Relaxed structures: InAs0.75Sb0.25/InAs0.375Sb0.625 on InAs0.5625Sb0.4375(001)

Each layer is strained to the substrate's lattice, and an alloy is one quasirandom cell.

Bulk InAs0.75Sb0.25, strained in its (001) plane (12 As, 16 In and 4 Sb atoms), relaxed in r2SCAN+rVV10:
32
Lattice="8.8798 0 0 0 8.8798 0 0 0 12.202" pbc="T T T"
In 0.096 4.43 0.689
In 4.33 4.442 0.712
In 0.021 0.012 0.761
In 4.421 8.878 0.786
As 2.206 0.014 2.257
As 6.678 0.021 2.255
As 2.2 4.422 2.265
Sb 6.668 4.43 2.265
In 2.145 6.664 3.685
In 2.213 2.211 3.759
In 6.767 6.76 3.811
In 6.665 2.133 3.88
As 0.047 2.203 5.307
As 4.391 2.201 5.3
As 0.064 6.676 5.315
Sb 4.406 6.674 5.315
In 0.106 0.006 6.81
In 0.095 4.433 6.786
In 4.322 0.094 6.89
In 4.344 4.341 6.863
As 2.195 0.016 8.426
Sb 6.672 0.015 8.41
As 2.201 4.422 8.416
Sb 6.677 4.423 8.409
In 2.205 2.209 9.92
In 2.219 6.669 9.892
In 6.67 2.219 10.103
In 6.656 6.658 10.075
As 0.051 2.204 11.47
As 4.389 2.204 11.472
As 0.049 6.676 11.463
As 4.387 6.676 11.467

Bulk InAs0.375Sb0.625, strained in its (001) plane (6 As, 16 In and 10 Sb atoms), relaxed in r2SCAN+rVV10:
32
Lattice="8.8798 0 0 0 8.8798 0 0 0 12.8964" pbc="T T T"
In 4.346 0.098 0.834
In 4.346 4.342 0.834
In 0.108 0.003 0.948
In 0.108 4.438 0.948
As 2.265 0.031 2.481
Sb 6.63 0.032 2.462
As 2.265 4.409 2.481
Sb 6.631 4.407 2.462
In 2.311 6.66 3.931
In 2.234 2.22 4.025
In 6.547 6.66 4.087
In 6.662 2.22 4.183
As 0.041 2.219 5.577
As 4.411 2.22 5.584
Sb 0.027 6.66 5.595
As 4.39 6.66 5.587
In 4.426 0.003 7.063
In 4.425 4.437 7.063
In 0.008 0.113 7.171
In 0.008 4.326 7.17
Sb 2.254 0.043 8.809
Sb 6.622 0.038 8.816
Sb 2.253 4.397 8.809
Sb 6.622 4.402 8.816
In 2.216 6.66 10.416
In 2.322 2.22 10.545
In 6.663 6.66 10.474
In 6.547 2.22 10.588
Sb 0.024 2.22 12.147
Sb 0.035 6.66 12.147
Sb 4.407 6.66 12.136
As 4.403 2.22 12.153

A superlattice of the two layers (29 As, 48 In and 19 Sb atoms), relaxed in r2SCAN:
96
Lattice="8.8798 0 0 0 8.8798 0 0 0 37.6476" pbc="T T T"
In 4.333 4.435 0.649
In 4.419 0.011 0.732
In 0.111 4.331 0.662
In 0.018 0.1 0.75
As 2.214 0.035 2.236
As 6.666 0.044 2.235
As 2.216 4.403 2.239
Sb 6.668 4.414 2.227
In 2.14 6.663 3.651
In 2.231 2.213 3.768
In 6.77 6.758 3.771
In 6.649 2.141 3.882
As 0.046 2.207 5.301
As 4.393 2.203 5.326
As 0.062 6.676 5.296
Sb 4.408 6.672 5.289
In 0.108 0.004 6.808
In 0.094 4.437 6.789
In 4.327 0.08 6.897
In 4.342 4.354 6.875
As 2.196 0.013 8.438
Sb 6.677 0.012 8.424
As 2.198 4.428 8.431
Sb 6.677 4.427 8.424
In 2.206 2.209 9.941
In 2.218 6.672 9.924
In 6.672 2.22 10.123
In 6.657 6.659 10.099
As 0.051 2.205 11.504
As 4.391 2.206 11.507
As 0.047 6.676 11.497
As 4.389 6.675 11.505
In 0.098 4.433 12.936
In 0.02 0.01 13.007
In 4.421 -0.001 13.035
In 4.336 4.442 12.966
As 2.203 0.01 14.513
As 6.68 0.017 14.515
As 2.199 4.426 14.522
Sb 6.675 4.435 14.531
In 2.197 2.21 16.018
In 2.143 6.664 15.962
In 6.68 2.13 16.144
In 6.769 6.764 16.094
As 4.388 2.196 17.543
As 0.051 2.2 17.6
As 0.068 6.68 17.61
Sb 4.403 6.678 17.607
In 0.124 0.006 19.121
In 4.346 4.315 19.125
In 0.098 4.434 19.085
In 4.317 0.12 19.168
Sb 6.665 0.037 20.697
As 2.218 4.404 20.705
Sb 6.665 4.4 20.695
As 2.214 0.036 20.758
In 2.285 6.648 22.181
In 2.207 2.232 22.285
In 6.567 6.659 22.323
In 6.684 2.218 22.432
As 4.413 2.223 23.823
As 4.394 6.656 23.818
As 0.037 2.223 23.866
Sb 0.022 6.656 23.874
In 4.426 0.001 25.315
In 4.428 4.439 25.319
In 0.01 0.111 25.452
In 0.008 4.328 25.458
Sb 2.262 0.041 27.089
Sb 6.616 0.037 27.092
Sb 2.262 4.399 27.089
Sb 6.615 4.403 27.092
In 2.221 6.659 28.711
In 2.324 2.22 28.836
In 6.663 6.658 28.758
In 6.543 2.223 28.87
Sb 0.019 2.224 30.445
As 4.408 2.225 30.447
Sb 0.032 6.655 30.445
Sb 4.414 6.655 30.432
In 4.363 0.098 32.022
In 4.351 4.342 32.041
In 0.096 0.002 32.147
In 0.108 4.437 32.164
As 2.274 0.031 33.651
Sb 6.625 0.033 33.689
As 2.274 4.408 33.699
Sb 6.626 4.405 33.693
In 2.33 6.684 35.13
In 2.249 2.193 35.228
In 6.519 6.659 35.327
In 6.651 2.219 35.429
As 0.062 2.192 36.777
As 4.392 2.201 36.84
Sb 0.04 6.678 36.776
As 4.366 6.682 36.848
